Relaxed structures from a DFT study of a free-standing (111) film of 3 cation layers cut from cubic P-43m HfO2; bare

They can include metastable forms, forms that only their symmetry keeps from distorting, and reference structures, such as a clean host or a free molecule. Many lattices were held, and may come from another functional. Learned potentials proposed many of the starting structures, and made any amorphous part.

A film (12 Hf and 24 O atoms), relaxed in r2SCAN+rVV10:
36
Lattice="7.1603 0 0 3.5802 6.201 0 0 0 21.5" pbc="T T F"
O 5.5 1.113 7.005
O 3.712 4.212 7.009
O 1.718 0.985 7.174
O 7.086 4.088 7.174
Hf 7.147 2.055 7.831
Hf 5.358 5.156 7.83
Hf 3.629 2.084 7.91
Hf 8.998 5.184 7.911
O 3.74 0.085 8.514
O 1.947 3.185 8.51
O 5.273 3.041 8.704
O 10.64 6.146 8.703
O 7.279 2.132 9.918
O 5.487 5.233 9.915
O 3.463 1.994 10.102
O 8.835 5.092 10.103
Hf 8.936 3.086 10.716
Hf 7.145 6.186 10.718
Hf 0.019 0.005 10.784
Hf 5.389 3.106 10.785
O 5.489 1.097 11.398
O 3.702 4.198 11.4
O 1.675 0.96 11.586
O 7.042 4.066 11.585
O 3.682 0.053 12.799
O 1.889 3.154 12.796
O 5.217 3.005 12.991
O 10.585 6.107 12.99
Hf 5.329 1.004 13.591
Hf 3.537 4.103 13.592
Hf 1.805 1.038 13.671
Hf 7.176 4.138 13.671
O 7.237 2.106 14.328
O 5.446 5.207 14.326
O 3.447 1.989 14.494
O 8.821 5.085 14.495

A film (12 Hf and 24 O atoms), relaxed in r2SCAN+rVV10 with its symmetry held:
36
Lattice="7.1603 0 0 3.5802 6.201 0 0 0 21.5" pbc="T T F"
O 1.672 0.965 7.021
O 5.489 0.965 7.021
O 3.58 4.271 7.021
O 7.16 4.134 7.162
Hf 7.16 2.035 7.818
Hf 5.342 5.184 7.818
Hf 8.978 5.184 7.818
Hf 3.58 2.067 7.887
O 3.58 0.123 8.519
O 1.896 3.039 8.519
O 5.264 3.039 8.519
O 0 0 8.705
O 7.16 2.219 9.924
O 5.502 5.092 9.924
O 8.819 5.092 9.924
O 3.58 2.067 10.111
Hf 5.387 3.11 10.692
Hf 8.934 3.11 10.692
Hf 7.16 6.182 10.692
Hf 0 0 10.758
O 1.688 0.974 11.4
O 5.473 0.974 11.4
O 3.58 4.252 11.4
O 7.16 4.134 11.58
O 3.58 0.159 12.795
O 1.928 3.021 12.795
O 5.232 3.021 12.795
O 0 0 13.013
Hf 1.819 1.05 13.56
Hf 5.341 1.05 13.56
Hf 3.58 4.101 13.56
Hf 7.16 4.134 13.644
O 7.16 2.171 14.318
O 5.46 5.116 14.318
O 8.86 5.116 14.318
O 3.58 2.067 14.479
